Relaxed point defects in Cs2Tl2Pb (C2/c)

Each is one defect in a periodic cell, named by the atoms that it adds and removes. Nearby atoms may have rearranged, and its site needn't be the most stable one. Unless it was free, the lattice is the bulk crystal's, which may come from another functional.

One interstitial H atom (Cs16HPb8Tl16), relaxed in r2SCAN with the lattice free:
41
Lattice="-13.2377 0 -0.0037 10.3172 -8.4825 8.1814 10.3172 8.4824 8.1815" pbc="T T T"
Cs -11.35 0.487 1.238
Pb -7.353 1.717 2.004
Cs -3.34 0.475 2.764
Tl -6.974 -0.985 3.603
Tl -0.43 3.092 3.562
Tl 3.757 1.056 4.489
Tl -2.505 -3.132 4.578
Cs -6.251 3.681 5.34
Cs -6.194 -4.617 5.366
Cs 0.339 -0.489 5.365
Pb -2.185 -5.905 6.127
Pb 4.434 -1.538 6.129
H 4.434 2.274 6.129
Pb -2.185 2.58 6.127
Cs 1.823 -4.617 6.888
Cs 8.528 -0.489 6.893
Cs 1.88 3.681 6.914
Tl 4.744 -7.301 7.655
Tl -1.865 -3.132 7.676
Tl -1.861 5.371 7.659
Tl 5.11 1.056 7.769
Tl 9.237 -5.358 8.668
Tl 2.604 -0.985 8.652
Tl 9.297 3.092 8.696
Tl 2.691 7.391 8.712
Cs 5.603 4.705 9.426
Cs 5.564 -3.706 9.466
Cs -1.031 0.475 9.491
Pb 9.59 -2.578 10.231
Pb 9.595 5.905 10.209
Pb 2.982 1.717 10.251
Cs 13.581 -3.777 11.014
Cs 6.979 0.487 11.016
Cs 13.621 4.776 10.974
Tl 3.256 -1.092 11.723
Tl 9.947 3.124 11.772
Tl 7.808 -3.111 12.777
Tl 14.44 1.181 12.784
Cs 10.785 -0.456 13.579
Pb 14.751 -1.653 14.31
Cs 18.717 -0.456 15.041
